Relaxed structures: P21/m Zn3Mo2O9(001) on F-43m GaAs(111)B

2 cells of Zn3Mo2O9(001) on 8 of GaAs(111)B, with [100] along [10-1]; the film is strained by +3.5% and −2.4% in the plane and −0.2% along its normal. The learned potential PET-MAD placed the film on the substrate, for up to three pairs of terminations. DFT then relaxed up to 6 Å on each side of the interface, with the rest of the substrate held and the rest of the film rigid, and the same atoms of each slab alone.

The interface (56 As, 56 Ga, 24 Mo, 108 O and 36 Zn atoms), relaxed in r2SCAN+rVV10:
280
Lattice="7.9899 0 0 0 13.8389 0 0 0 57.6" pbc="T T F"
Ga 3.992 2.481 7.132
Ga 2.153 5.671 7.128
Ga 5.836 5.673 7.132
Ga 7.987 9.4 7.132
Ga 1.841 12.592 7.132
Ga 6.148 12.59 7.128
As 7.987 0.291 7.216
As 1.741 3.31 7.213
As 6.244 3.308 7.214
As 3.992 7.21 7.216
As 2.249 10.227 7.214
As 5.736 10.229 7.213
As 0 6.915 7.276
As 3.995 13.834 7.276
Ga 0.002 0.004 9.697
Ga 1.993 3.455 9.694
Ga 5.999 3.454 9.697
Ga 3.997 6.924 9.697
Ga 2.004 10.374 9.697
Ga 5.988 10.374 9.694
Ga 3.998 -0.001 9.771
Ga 0.003 6.918 9.771
As 1.993 1.155 10.561
As 6.001 1.155 10.562
As 0.002 4.604 10.561
As 3.996 4.611 10.551
As 2.006 8.074 10.562
As 5.988 8.075 10.561
As 0.001 11.53 10.551
As 3.997 11.524 10.561
Ga 1.998 1.153 12.998
Ga 5.992 1.153 12.998
Ga 0 4.613 12.998
Ga 3.995 4.613 12.998
Ga 1.998 8.073 12.998
Ga 5.992 8.073 12.998
Ga 0 11.532 12.998
Ga 3.995 11.532 12.998
As 0 2.307 13.813
As 3.995 2.307 13.813
As 1.998 5.766 13.813
As 5.992 5.766 13.813
As 0 9.226 13.813
As 3.995 9.226 13.813
As 1.998 12.686 13.813
As 5.992 12.686 13.813
Ga 0 2.307 16.26
Ga 3.995 2.307 16.26
Ga 1.998 5.766 16.26
Ga 5.992 5.766 16.26
Ga 0 9.226 16.26
Ga 3.995 9.226 16.26
Ga 1.998 12.686 16.26
Ga 5.992 12.686 16.26
As 0 0 17.075
As 3.995 0 17.075
As 1.998 3.46 17.075
As 5.992 3.46 17.075
As 0 6.919 17.075
As 3.995 6.919 17.075
As 1.998 10.379 17.075
As 5.992 10.379 17.075
Ga 0 0 19.522
Ga 3.995 0 19.522
Ga 1.998 3.46 19.522
Ga 5.992 3.46 19.522
Ga 0 6.919 19.522
Ga 3.995 6.919 19.522
Ga 1.998 10.379 19.522
Ga 5.992 10.379 19.522
As 1.998 1.153 20.337
As 5.992 1.153 20.337
As 0 4.613 20.337
As 3.995 4.613 20.337
As 1.998 8.073 20.337
As 5.992 8.073 20.337
As 0 11.532 20.337
As 3.995 11.532 20.337
Ga 1.998 1.153 22.784
Ga 5.992 1.153 22.784
Ga 0 4.613 22.784
Ga 3.995 4.613 22.784
Ga 1.998 8.073 22.784
Ga 5.992 8.073 22.784
Ga 0 11.532 22.784
Ga 3.995 11.532 22.784
As 7.979 2.306 23.468
As 4.004 9.226 23.502
As 4.001 2.302 23.596
As 1.999 5.756 23.639
As 0.002 9.227 23.581
As 5.97 5.783 23.658
As 2.005 12.668 23.672
As 6.004 12.705 23.657
Ga 7.876 2.353 25.829
Ga 4.036 9.261 25.89
Ga 4.014 2.16 26.044
Ga 7.942 9.222 26.022
Ga 6.041 5.757 26.147
Ga 1.936 5.904 26.108
Ga 5.844 12.708 26.145
Ga 2.158 12.82 26.169
As 1.994 3.446 26.69
As 2.022 10.332 26.836
As 0.072 0.07 26.927
As 5.947 3.441 26.892
As 5.974 10.387 26.884
As 3.926 7.043 26.99
As 7.965 6.983 26.996
As 4.034 0.054 27.259
Ga 1.057 1.926 28.261
Ga 2.675 8.633 28.485
Zn 6.516 3.735 29.241
Zn 6.656 10.562 29.229
Zn 7.333 7.16 29.431
O 7.773 2.162 29.592
O 7.671 9.038 29.611
Zn 7.172 0.204 29.675
O 6.467 5.537 29.764
O 6.469 12.328 29.798
O 2.867 8.687 30.349
O 2.94 1.804 30.551
O 0.788 0.043 30.939
O 5.195 3.495 30.874
O 1.363 4.148 30.924
O 1.393 11.055 30.946
O 5.63 0.733 31.029
O 0.791 6.942 30.955
Zn 0.87 9.113 31.048
O 5.039 10.392 30.993
Zn 1.078 2.178 31.094
Zn 5.298 5.593 31.232
O 5.587 7.719 31.185
Zn 5.243 12.459 31.228
Mo 4.451 1.987 31.456
Mo 4.341 8.876 31.509
O 3.422 6.041 31.65
O 3.405 12.928 31.72
Mo 1.691 5.647 31.765
Mo 1.677 12.566 31.773
O 0.831 8.984 32.95
O 0.801 2.063 32.95
O 5.844 5.457 33.106
O 5.846 12.388 33.106
O 4.186 2.081 33.192
O 4.01 8.959 33.229
O 1.208 5.502 33.449
O 1.152 12.423 33.442
Mo 0.485 2.03 34.667
Mo 0.485 8.949 34.667
Mo 5.449 5.503 34.807
Mo 5.449 12.422 34.807
O 6.733 2.052 34.945
O 6.733 8.972 34.945
Zn 4.774 2.04 35.144
Zn 4.774 8.959 35.144
O 4.477 4.101 35.272
O 4.47 6.917 35.269
O 4.477 11.02 35.272
O 4.47 13.836 35.269
O 1.264 0.619 35.423
O 1.235 3.427 35.448
Zn 0.93 5.49 35.388
O 1.264 7.539 35.423
O 1.235 10.347 35.448
Zn 0.93 12.409 35.388
O 6.973 5.466 35.696
O 6.973 12.386 35.696
O 3.752 2.037 36.844
O 3.752 8.957 36.844
Zn 2.961 0.3 36.887
Zn 2.962 3.763 36.893
O 2.166 5.487 36.935
Zn 2.961 7.22 36.887
Zn 2.962 10.682 36.893
O 2.166 12.406 36.935
O 6.938 2.055 38.085
O 6.938 8.974 38.085
O 4.687 4.096 38.331
O 4.687 11.016 38.331
Zn 4.992 2.035 38.39
O 4.655 6.904 38.354
Zn 4.992 8.955 38.39
O 4.655 13.823 38.354
O 1.449 0.611 38.511
O 1.448 3.428 38.51
O 1.449 7.53 38.511
O 1.448 10.348 38.51
Zn 1.148 5.487 38.639
Zn 1.148 12.407 38.639
O 7.179 5.479 38.836
O 7.179 12.398 38.836
Mo 0.473 2.025 38.973
Mo 0.473 8.945 38.973
Mo 5.437 5.496 39.112
Mo 5.437 12.415 39.112
O 4.801 2.037 40.34
O 4.801 8.957 40.34
O 1.821 5.494 40.488
O 1.821 12.414 40.488
O 0.141 2.034 40.698
O 0.141 8.954 40.698
O 5.146 5.487 40.843
O 5.146 12.407 40.843
Mo 4.514 2.03 42.071
Mo 4.514 8.949 42.071
Mo 1.489 5.503 42.212
Mo 1.489 12.422 42.212
O 2.772 2.052 42.35
O 2.772 8.972 42.35
Zn 0.813 2.04 42.548
Zn 0.813 8.959 42.548
O 0.516 4.101 42.677
O 0.509 6.917 42.674
O 0.516 11.02 42.677
O 0.509 13.836 42.674
O 5.294 0.619 42.827
Zn 4.959 5.49 42.793
O 5.294 7.539 42.827
Zn 4.959 12.409 42.793
O 5.264 3.427 42.853
O 5.264 10.347 42.853
O 3.013 5.466 43.1
O 3.013 12.386 43.1
O 7.782 2.037 44.249
O 7.782 8.957 44.249
Zn 6.99 0.3 44.292
Zn 6.992 3.763 44.298
O 6.195 5.487 44.34
Zn 6.99 7.22 44.292
Zn 6.992 10.682 44.298
O 6.195 12.406 44.34
O 2.978 2.055 45.49
O 2.978 8.974 45.49
O 0.741 4.077 45.684
O 0.744 6.914 45.672
O 0.741 10.997 45.684
O 0.744 13.834 45.672
Zn 1.027 2.036 45.82
Zn 1.027 8.955 45.82
O 5.489 0.624 45.916
O 5.505 3.446 45.948
O 5.489 7.543 45.916
O 5.505 10.366 45.948
O 3.269 5.496 46.123
Zn 5.229 5.494 46.089
O 3.269 12.415 46.123
Zn 5.229 12.414 46.089
Mo 4.51 2.036 46.359
Mo 1.532 5.498 46.391
Mo 4.51 8.956 46.359
Mo 1.532 12.417 46.391
O 0.912 2.032 47.797
O 0.912 8.952 47.797
O 5.683 5.51 48.009
O 5.683 12.429 48.009
O 4.157 2.018 48.077
O 1.245 5.505 48.11
O 4.157 8.938 48.077
O 1.245 12.424 48.11
Mo 0.666 2.034 49.54
Mo 0.666 8.954 49.54
Zn 4.972 2.035 49.837
O 6.915 2.033 49.815
Mo 5.48 5.498 49.754
Zn 4.972 8.955 49.837
O 6.915 8.952 49.815
Mo 5.48 12.418 49.754
Zn 0.962 5.494 50.009
Zn 0.962 12.413 50.009
O 4.67 0.097 50.245
O 1.331 0.532 50.239
O 1.332 3.538 50.236
O 4.668 3.976 50.227
O 4.67 7.016 50.245
O 1.331 7.452 50.239
O 1.332 10.457 50.236
O 4.668 10.895 50.227
O 7.081 5.49 50.484
O 7.081 12.409 50.484

The strained slab of P21/m Zn3Mo2O9(001) alone (24 Mo, 108 O and 36 Zn atoms), relaxed in r2SCAN+rVV10:
168
Lattice="7.9899 0 0 0 13.8389 0 0 0 34.56" pbc="T T F"
O 7.574 2.039 6.806
O 7.574 8.958 6.806
O 6.293 5.5 6.885
O 6.293 12.419 6.885
Zn 6.948 0.308 7
Zn 6.948 3.771 6.996
Zn 6.948 7.227 7
Zn 6.948 10.691 6.996
O 2.871 2.029 7.941
O 2.871 8.948 7.941
Zn 0.942 2.038 8.209
O 0.711 4.091 8.196
O 0.693 6.906 8.227
Zn 0.943 8.957 8.209
O 0.711 11.01 8.196
O 0.693 13.825 8.227
O 5.353 0.631 8.4
O 5.343 3.448 8.386
O 5.354 7.551 8.4
O 5.343 10.368 8.386
Zn 5.137 5.499 8.464
Zn 5.136 12.419 8.464
O 3.195 5.509 8.683
O 3.195 12.428 8.683
Mo 4.37 2.038 8.852
Mo 4.37 8.958 8.852
Mo 1.462 5.495 8.977
Mo 1.462 12.414 8.977
O 0.81 2.046 10.195
O 0.81 8.965 10.195
O 5.806 5.497 10.341
O 5.806 12.416 10.341
O 4.038 2.049 10.573
O 4.038 8.969 10.573
O 1.152 5.471 10.697
O 1.152 12.391 10.697
Mo 0.511 2.025 11.921
Mo 0.511 8.945 11.921
Mo 5.475 5.498 12.061
Mo 5.475 12.418 12.061
O 6.758 2.048 12.199
O 6.758 8.967 12.199
Zn 4.799 2.035 12.398
Zn 4.799 8.955 12.398
O 4.503 4.096 12.526
O 4.495 6.912 12.523
O 4.503 11.016 12.526
O 4.495 13.832 12.523
Zn 0.956 5.485 12.642
Zn 0.956 12.405 12.642
O 1.29 0.615 12.676
O 1.261 3.423 12.702
O 1.29 7.535 12.676
O 1.261 10.342 12.702
O 6.999 5.462 12.95
O 6.999 12.381 12.95
Zn 2.987 0.296 14.141
O 3.778 2.033 14.098
Zn 2.988 3.758 14.147
Zn 2.987 7.216 14.141
O 3.778 8.952 14.098
Zn 2.988 10.678 14.147
O 2.192 5.483 14.189
O 2.192 12.402 14.189
O 6.964 2.05 15.339
O 6.964 8.97 15.339
Zn 5.018 2.031 15.644
O 4.713 4.092 15.585
O 4.681 6.899 15.607
Zn 5.018 8.95 15.644
O 4.713 11.011 15.585
O 4.681 13.819 15.607
O 1.474 0.607 15.764
O 1.473 3.424 15.764
O 1.474 7.526 15.764
O 1.473 10.343 15.764
Zn 1.174 5.483 15.893
Zn 1.174 12.402 15.893
O 7.205 5.474 16.09
O 7.205 12.394 16.09
Mo 0.499 2.021 16.227
Mo 0.499 8.94 16.227
Mo 5.462 5.492 16.366
Mo 5.462 12.411 16.366
O 4.827 2.033 17.594
O 4.827 8.952 17.594
O 1.846 5.49 17.741
O 1.846 12.409 17.741
O 0.167 2.03 17.952
O 0.167 8.949 17.952
O 5.172 5.483 18.097
O 5.172 12.402 18.097
Mo 4.54 2.025 19.325
Mo 4.54 8.945 19.325
Mo 1.514 5.498 19.466
Mo 1.514 12.418 19.466
O 2.798 2.048 19.604
O 2.798 8.967 19.604
Zn 0.839 2.035 19.802
Zn 0.839 8.955 19.802
O 0.542 4.096 19.931
O 0.535 6.912 19.928
O 0.542 11.016 19.931
O 0.535 13.832 19.928
Zn 4.985 5.485 20.047
Zn 4.985 12.405 20.047
O 5.319 0.615 20.081
O 5.29 3.423 20.107
O 5.319 7.535 20.081
O 5.29 10.342 20.107
O 3.038 5.462 20.354
O 3.038 12.381 20.354
Zn 7.016 0.296 21.546
O 7.807 2.033 21.503
Zn 7.016 7.216 21.546
O 7.807 8.952 21.503
Zn 7.017 3.758 21.552
O 6.221 5.483 21.594
Zn 7.017 10.678 21.552
O 6.221 12.402 21.594
O 3.003 2.05 22.744
O 3.003 8.97 22.744
O 0.766 4.073 22.938
O 0.769 6.91 22.926
O 0.766 10.992 22.938
O 0.769 13.829 22.926
Zn 1.052 2.031 23.074
Zn 1.052 8.951 23.074
O 5.515 0.619 23.17
O 5.53 3.442 23.201
O 5.515 7.539 23.17
O 5.53 10.361 23.201
Zn 5.254 5.49 23.342
Zn 5.254 12.409 23.342
O 3.294 5.491 23.377
O 3.294 12.411 23.377
Mo 4.535 2.032 23.612
Mo 1.557 5.493 23.645
Mo 4.535 8.951 23.612
Mo 1.557 12.413 23.645
O 0.937 2.028 25.051
O 0.937 8.947 25.051
O 4.182 2.014 25.331
O 5.708 5.505 25.262
O 4.182 8.933 25.331
O 5.708 12.425 25.262
O 1.27 5.5 25.364
O 1.27 12.42 25.364
Mo 0.691 2.03 26.794
Mo 0.691 8.949 26.794
Mo 5.506 5.494 27.008
Mo 5.506 12.413 27.008
Zn 4.998 2.031 27.091
O 6.941 2.029 27.069
O 6.941 8.948 27.069
Zn 4.998 8.95 27.091
Zn 0.988 5.489 27.263
Zn 0.988 12.409 27.263
O 4.696 0.092 27.499
O 1.357 0.528 27.493
O 1.358 3.534 27.49
O 4.693 3.971 27.481
O 4.696 7.012 27.499
O 1.357 7.447 27.493
O 1.358 10.453 27.49
O 4.693 10.891 27.481
O 7.107 5.486 27.738
O 7.107 12.405 27.738

The interface (56 As, 56 Ga, 24 Mo, 108 O and 36 Zn atoms), relaxed in r2SCAN+rVV10:
280
Lattice="7.9899 0 0 0 13.8389 0 0 0 57.6" pbc="T T F"
Ga 3.992 2.481 7.181
Ga 2.153 5.671 7.177
Ga 5.836 5.673 7.182
Ga 7.987 9.4 7.181
Ga 1.841 12.592 7.182
Ga 6.148 12.59 7.177
As 7.987 0.291 7.265
As 1.741 3.31 7.262
As 6.244 3.308 7.264
As 0 6.915 7.325
As 3.992 7.21 7.265
As 2.249 10.227 7.264
As 5.736 10.229 7.262
As 3.995 13.834 7.325
Ga 0.002 0.004 9.746
Ga 1.993 3.455 9.743
Ga 5.999 3.454 9.746
Ga 3.997 6.924 9.746
Ga 2.004 10.374 9.746
Ga 5.988 10.374 9.743
Ga 3.998 -0.001 9.821
Ga 0.003 6.918 9.821
As 1.993 1.155 10.611
As 6.001 1.155 10.611
As 0.002 4.604 10.61
As 3.996 4.611 10.6
As 2.006 8.074 10.611
As 5.988 8.075 10.611
As 0.001 11.53 10.6
As 3.997 11.524 10.61
Ga 1.998 1.153 13.047
Ga 5.992 1.153 13.047
Ga 0 4.613 13.047
Ga 3.995 4.613 13.047
Ga 1.998 8.073 13.047
Ga 5.992 8.073 13.047
Ga 0 11.532 13.047
Ga 3.995 11.532 13.047
As 0 2.307 13.863
As 3.995 2.307 13.863
As 1.998 5.766 13.863
As 5.992 5.766 13.863
As 0 9.226 13.863
As 3.995 9.226 13.863
As 1.998 12.686 13.863
As 5.992 12.686 13.863
Ga 0 2.307 16.309
Ga 3.995 2.307 16.309
Ga 1.998 5.766 16.309
Ga 5.992 5.766 16.309
Ga 0 9.226 16.309
Ga 3.995 9.226 16.309
Ga 1.998 12.686 16.309
Ga 5.992 12.686 16.309
As 0 0 17.125
As 3.995 0 17.125
As 1.998 3.46 17.125
As 5.992 3.46 17.125
As 0 6.919 17.125
As 3.995 6.919 17.125
As 1.998 10.379 17.125
As 5.992 10.379 17.125
Ga 0 0 19.571
Ga 3.995 0 19.571
Ga 1.998 3.46 19.571
Ga 5.992 3.46 19.571
Ga 0 6.919 19.571
Ga 3.995 6.919 19.571
Ga 1.998 10.379 19.571
Ga 5.992 10.379 19.571
As 1.998 1.153 20.387
As 5.992 1.153 20.387
As 0 4.613 20.387
As 3.995 4.613 20.387
As 1.998 8.073 20.387
As 5.992 8.073 20.387
As 0 11.532 20.387
As 3.995 11.532 20.387
Ga 1.998 1.153 22.833
Ga 5.992 1.153 22.833
Ga 0 4.613 22.833
Ga 3.995 4.613 22.833
Ga 1.998 8.073 22.833
Ga 5.992 8.073 22.833
Ga 0 11.532 22.833
Ga 3.995 11.532 22.833
As 0.001 2.302 23.632
As 4.003 2.308 23.62
As 3.972 9.212 23.622
As 7.985 9.225 23.603
As 2.011 12.697 23.641
As 5.989 12.69 23.638
As 2.004 5.775 23.704
As 5.985 5.773 23.692
Ga 0.016 9.098 26.037
Ga 4.199 2.32 26.079
Ga 7.946 2.303 26.126
Ga 3.839 9.162 26.06
Ga 2.026 12.746 26.104
Ga 5.991 12.792 26.105
Ga 6.04 5.781 26.197
Ga 1.94 5.857 26.225
As 5.929 10.355 26.579
As 2.078 3.429 26.679
As 1.897 10.425 26.849
As 0.026 0 26.883
As 4.028 0.053 27.011
As 6.067 3.495 27.076
As 3.99 6.951 27.118
As 7.965 6.96 27.134
Ga 5.427 9.966 28.821
Ga 2.147 2.886 29.068
Zn 1.629 10.566 29.226
O 1.452 1.17 29.343
Zn 4.6 0.601 29.36
O 6.537 0.404 29.598
Zn 4.396 7.092 29.562
O 3.967 2.51 29.691
O 6.061 8.389 29.669
O 3.635 10.114 29.673
O 4.957 5.221 29.85
O 0.675 12.199 29.808
O 5.798 11.454 29.938
Mo 0.214 0.058 30.07
O 0.931 8.904 30.067
Zn 0.591 4.256 30.243
O 0.05 6.115 30.205
Mo 7.637 7.794 30.473
O 3.625 13.114 30.506
O 6.878 3.318 30.613
Mo 5.155 3.66 30.605
Mo 4.226 11.504 30.819
O 4.321 7.533 31.52
O 0.294 0.42 31.784
O 5.028 1.175 31.848
O 2.219 11.086 31.812
O 1.698 4.358 31.905
O 4.684 3.968 32.246
O 7.443 7.872 32.208
O 4.871 11.227 32.4
Mo 4.286 7.607 33.293
Mo 1.502 11.146 33.447
O 2.717 0.769 33.548
Mo 4.487 0.856 33.466
Mo 1.374 4.238 33.616
Zn 0.739 0.735 33.747
O 2.571 7.56 33.711
Zn 0.623 7.687 33.846
O 0.513 9.74 33.897
O 0.494 12.542 33.885
O 0.429 2.759 33.953
O 5.152 6.237 34.024
O 5.05 9.031 34.031
O 0.343 5.627 34.053
Zn 4.843 4.221 34.195
O 5.263 13.246 34.18
Zn 4.836 11.168 34.28
O 5.105 2.204 34.45
O 2.92 4.263 34.46
O 2.92 11.182 34.46
O 7.69 0.773 35.608
O 7.69 7.692 35.608
Zn 6.898 2.509 35.652
O 6.103 4.242 35.7
Zn 6.899 5.967 35.657
Zn 6.898 9.429 35.652
O 6.103 11.162 35.7
Zn 6.899 12.886 35.657
O 2.885 0.755 36.85
O 2.885 7.675 36.85
O 0.603 2.826 37.118
O 0.635 5.633 37.095
O 0.603 9.745 37.118
O 0.635 12.552 37.095
Zn 0.94 0.775 37.155
Zn 0.94 7.694 37.155
O 5.386 2.199 37.275
O 5.385 6.301 37.275
O 5.386 9.118 37.275
O 5.385 13.221 37.275
Zn 5.085 4.242 37.403
Zn 5.085 11.162 37.403
O 3.126 4.251 37.6
O 3.126 11.17 37.6
Mo 4.41 0.785 37.737
Mo 4.41 7.704 37.737
Mo 1.384 4.233 37.876
Mo 1.384 11.153 37.876
O 0.748 0.773 39.104
O 0.748 7.692 39.104
O 5.758 4.235 39.252
O 5.758 11.154 39.252
O 4.078 0.776 39.462
O 4.078 7.695 39.462
O 1.093 4.242 39.608
O 1.093 11.162 39.608
Mo 0.462 0.78 40.836
Mo 0.462 7.7 40.836
Mo 5.426 4.226 40.977
Mo 5.426 11.146 40.977
O 6.709 0.758 41.114
O 6.709 7.677 41.114
Zn 4.75 0.77 41.313
Zn 4.75 7.689 41.313
O 4.446 2.813 41.438
O 4.454 5.629 41.441
O 4.446 9.732 41.438
O 4.454 12.548 41.441
O 1.241 2.19 41.592
Zn 0.907 4.24 41.557
O 1.212 6.302 41.617
O 1.241 9.11 41.592
Zn 0.907 11.159 41.557
O 1.212 13.222 41.617
O 6.95 4.263 41.865
O 6.95 11.182 41.865
O 3.729 0.773 43.013
O 3.729 7.692 43.013
Zn 2.938 2.509 43.056
O 2.142 4.242 43.104
Zn 2.939 5.967 43.062
Zn 2.938 9.429 43.056
O 2.142 11.162 43.104
Zn 2.939 12.886 43.062
O 6.915 0.755 44.254
O 6.915 7.675 44.254
O 4.632 2.826 44.523
O 4.664 5.633 44.5
O 4.632 9.745 44.523
O 4.664 12.552 44.5
Zn 4.969 0.775 44.559
Zn 4.969 7.694 44.559
O 1.425 2.199 44.68
O 1.424 6.301 44.679
O 1.425 9.118 44.68
O 1.424 13.221 44.679
Zn 1.125 4.242 44.808
Zn 1.125 11.162 44.808
O 7.156 4.251 45.005
O 7.156 11.17 45.005
Mo 0.45 0.785 45.142
Mo 0.45 7.704 45.142
Mo 5.413 4.233 45.281
Mo 5.413 11.153 45.281
O 4.757 0.761 46.507
O 4.757 7.681 46.507
O 1.892 4.25 46.622
O 1.892 11.169 46.622
O 0.11 0.786 46.859
O 0.11 7.706 46.859
O 5.13 4.253 47.007
O 5.13 11.172 47.007
Mo 4.463 0.78 48.231
Mo 4.463 7.7 48.231
Mo 1.552 4.243 48.342
Mo 1.552 11.162 48.342
O 2.732 0.791 48.529
O 2.732 7.71 48.529
Zn 0.791 0.783 48.73
Zn 0.791 7.703 48.73
O 0.579 2.831 48.797
O 0.583 5.656 48.805
O 0.579 9.75 48.797
O 0.583 12.575 48.805
O 5.221 2.193 48.986
Zn 4.978 4.244 48.989
O 5.209 6.296 49.013
O 5.221 9.112 48.986
Zn 4.978 11.164 48.989
O 5.209 13.215 49.013
O 3.052 4.242 49.252
O 3.052 11.161 49.252
Zn 6.973 2.515 50.219
Zn 6.971 5.974 50.222
Zn 6.973 9.434 50.219
Zn 6.971 12.893 50.222
O 7.615 0.784 50.304
O 7.615 7.704 50.304
O 6.344 4.243 50.384
O 6.344 11.162 50.384

The strained slab of P21/m Zn3Mo2O9(001) alone (24 Mo, 108 O and 36 Zn atoms), relaxed in r2SCAN+rVV10:
168
Lattice="7.9899 0 0 0 13.8389 0 0 0 34.56" pbc="T T F"
O 6.796 0.796 6.815
O 6.795 7.715 6.817
O 1.22 2.315 7.057
O 4.56 2.757 7.069
O 4.559 5.758 7.071
O 1.222 6.2 7.068
O 1.22 9.235 7.057
O 4.56 9.677 7.07
O 4.559 12.678 7.07
O 1.222 13.119 7.069
Zn 4.924 0.798 7.286
Zn 4.924 7.717 7.286
Mo 0.406 0.799 7.547
Zn 0.916 4.257 7.462
O 6.965 4.259 7.527
Mo 0.406 7.719 7.547
Zn 0.916 11.176 7.462
O 6.965 11.178 7.527
Mo 5.221 4.258 7.777
Mo 5.221 11.178 7.777
O 4.644 0.799 9.187
O 1.726 4.243 9.226
O 4.638 7.718 9.186
O 1.726 11.162 9.226
O 0.208 0.808 9.293
O 0.21 7.727 9.293
O 4.952 4.257 9.515
O 4.952 11.177 9.515
Mo 4.353 0.799 10.906
Mo 1.374 4.257 10.945
Mo 4.353 7.718 10.907
Mo 1.374 11.176 10.945
Zn 0.658 0.795 11.217
O 2.617 0.799 11.178
Zn 0.658 7.715 11.218
O 2.617 7.719 11.183
O 0.388 2.846 11.386
O 0.376 5.665 11.359
O 0.388 9.766 11.387
O 0.376 12.585 11.359
Zn 4.855 4.259 11.489
Zn 4.855 11.179 11.489
O 5.148 2.216 11.62
O 5.151 6.302 11.617
O 5.15 9.136 11.618
O 5.15 13.222 11.618
O 2.906 4.276 11.815
O 2.906 11.196 11.815
O 7.675 0.786 12.963
Zn 6.884 2.523 13.006
Zn 6.885 5.98 13.012
O 7.675 7.706 12.963
Zn 6.884 9.442 13.006
Zn 6.885 12.9 13.012
O 6.089 4.256 13.054
O 6.089 11.175 13.054
O 2.871 0.769 14.204
O 2.871 7.688 14.204
O 0.62 5.646 14.45
O 0.62 12.566 14.45
Zn 0.925 0.788 14.509
O 0.588 2.839 14.472
Zn 0.925 7.707 14.509
O 0.588 9.758 14.472
O 5.371 2.212 14.629
O 5.371 6.315 14.629
O 5.371 9.132 14.629
O 5.371 13.234 14.629
Zn 5.071 4.256 14.757
Zn 5.071 11.175 14.757
O 3.112 4.264 14.954
O 3.112 11.183 14.954
Mo 4.396 0.798 15.091
Mo 4.396 7.717 15.091
Mo 1.369 4.247 15.231
Mo 1.369 11.166 15.231
O 0.734 0.786 16.458
O 0.734 7.706 16.458
O 5.743 4.248 16.606
O 5.743 11.168 16.606
O 4.064 0.789 16.817
O 4.064 7.708 16.817
O 1.079 4.255 16.962
O 1.079 11.175 16.962
Mo 0.447 0.793 18.19
Mo 0.447 7.713 18.19
Mo 5.411 4.24 18.331
Mo 5.411 11.159 18.331
O 6.695 0.771 18.469
O 6.695 7.691 18.469
Zn 4.736 0.783 18.667
Zn 4.736 7.703 18.667
O 4.432 2.826 18.792
O 4.439 5.642 18.795
O 4.432 9.745 18.792
O 4.439 12.561 18.795
O 1.227 2.204 18.946
Zn 0.892 4.253 18.912
O 1.227 9.123 18.946
Zn 0.892 11.172 18.912
O 1.197 6.315 18.972
O 1.197 13.235 18.972
O 6.935 4.276 19.219
O 6.935 11.196 19.219
O 3.715 0.786 20.367
Zn 2.923 2.523 20.411
Zn 2.925 5.98 20.416
O 3.715 7.706 20.367
Zn 2.923 9.442 20.411
Zn 2.925 12.9 20.416
O 2.128 4.256 20.459
O 2.128 11.175 20.459
O 6.9 0.769 21.609
O 6.9 7.688 21.609
Zn 4.954 0.788 21.914
O 4.618 2.839 21.877
O 4.649 5.646 21.854
Zn 4.954 7.707 21.914
O 4.618 9.758 21.877
O 4.649 12.566 21.854
O 1.411 2.212 22.034
O 1.41 6.315 22.034
O 1.411 9.132 22.034
O 1.41 13.234 22.034
Zn 1.11 4.256 22.162
Zn 1.11 11.175 22.162
O 7.141 4.264 22.359
O 7.141 11.183 22.359
Mo 0.435 0.798 22.496
Mo 0.435 7.717 22.496
Mo 5.399 4.247 22.636
Mo 5.399 11.166 22.636
O 4.743 0.774 23.861
O 4.743 7.694 23.861
O 1.877 4.263 23.977
O 1.877 11.183 23.977
O 0.096 0.8 24.214
O 0.096 7.719 24.214
O 5.116 4.266 24.361
O 5.116 11.185 24.361
Mo 4.449 0.794 25.585
Mo 4.449 7.713 25.585
Mo 1.538 4.256 25.696
Mo 1.538 11.176 25.696
O 2.717 0.804 25.883
O 2.717 7.724 25.883
Zn 0.776 0.797 26.085
Zn 0.776 7.716 26.085
O 0.565 2.844 26.151
O 0.569 5.669 26.159
O 0.565 9.764 26.151
O 0.569 12.588 26.159
O 5.207 2.206 26.34
Zn 4.963 4.258 26.343
O 5.207 9.126 26.34
Zn 4.963 11.177 26.343
O 5.194 6.309 26.368
O 5.194 13.229 26.368
O 3.037 4.255 26.606
O 3.037 11.174 26.606
Zn 6.958 2.528 27.573
Zn 6.956 5.987 27.577
Zn 6.958 9.447 27.573
Zn 6.956 12.907 27.577
O 7.6 0.797 27.658
O 6.329 4.256 27.738
O 7.6 7.717 27.658
O 6.329 11.176 27.738
